Relaxed crystal structures

Ti3WMo2B4 (Pm), relaxed in r2SCAN:
{"group": "Pm", "cell": {"a": 6.002, "b": 3.163, "c": 5.994, "beta": 89.34}, "sites": [["Mo", "1a", 0, 0, 0], ["W", "1a", 0.4995, 0, 0.4992], ["Ti", "1b", 0.1773, 0.5, 0.6814], ["Ti", "1b", 0.8204, 0.5, 0.3183], ["Ti", "1b", 0.3194, 0.5, 0.1787], ["Mo", "1b", 0.6783, 0.5, 0.821], ["B", "1a", 0.392, 0, 0.8903], ["B", "1a", 0.6065, 0, 0.1083], ["B", "1a", 0.1081, 0, 0.3935], ["B", "1a", 0.8912, 0, 0.6056]]}

TiWB (Cmcm), relaxed in r2SCAN:
{"group": "Cmcm", "cell": {"a": 3.221, "b": 14.758, "c": 3.094}, "sites": [["Ti", "4c", 0, 0.0854, 0.25], ["W", "4c", 0, 0.2998, 0.25], ["B", "4c", 0, 0.4675, 0.25]]}

Ti5B6 (Cmmm), relaxed in r2SCAN:
{"group": "Cmmm", "cell": {"a": 3.037, "b": 22.204, "c": 3.265}, "sites": [["Ti", "2a", 0, 0, 0], ["Ti", "4i", 0, 0.3857, 0], ["Ti", "4j", 0, 0.1948, 0.5], ["B", "4i", 0, 0.2722, 0], ["B", "4j", 0, 0.0816, 0.5], ["B", "4j", 0, 0.4603, 0.5]]}

Ti3Nb2MoB4 (Amm2), relaxed in r2SCAN:
{"group": "Amm2", "cell": {"a": 3.219, "b": 8.599, "c": 8.56}, "sites": [["Ti", "2a", 0, 0, 0], ["Ti", "4e", 0.5, 0.2478, 0.4251], ["Nb", "4d", 0, 0.1797, 0.6754], ["Mo", "2a", 0, 0, 0.355], ["B", "2b", 0.5, 0, 0.5673], ["B", "2b", 0.5, 0, 0.7828], ["B", "4e", 0.5, 0.104, 0.1787]]}

Ti3Nb2MoB4 (P2/m), relaxed in r2SCAN:
{"group": "P2/m", "cell": {"a": 6.059, "b": 3.233, "c": 6.089, "beta": 90.57}, "sites": [["Mo", "1a", 0, 0, 0], ["Ti", "1g", 0.5, 0, 0.5], ["Nb", "2n", 0.1797, 0.5, 0.6826], ["Ti", "2n", 0.3148, 0.5, 0.1734], ["B", "2m", 0.3976, 0, 0.8952], ["B", "2m", 0.1089, 0, 0.3944]]}

Ti3ZnB4 (Pmmm), relaxed in r2SCAN:
{"group": "Pmmm", "cell": {"a": 3.026, "b": 3.242, "c": 8.252}, "sites": [["Ti", "1a", 0, 0, 0], ["Ti", "2s", 0.5, 0, 0.3073], ["Zn", "1g", 0, 0.5, 0.5], ["B", "2r", 0, 0.5, 0.2132], ["B", "2t", 0.5, 0.5, 0.1079]]}

Ti3ZnB4 (P-6m2), relaxed in r2SCAN:
{"group": "P-6m2", "cell": {"a": 3.013, "c": 10.839}, "sites": [["Ti", "1a", 0, 0, 0], ["Ti", "2g", 0, 0, 0.2926], ["B", "2h", "1/3", "2/3", 0.1497], ["B", "2i", "2/3", "1/3", 0.1507], ["Zn", "1d", "1/3", "2/3", 0.5]]}
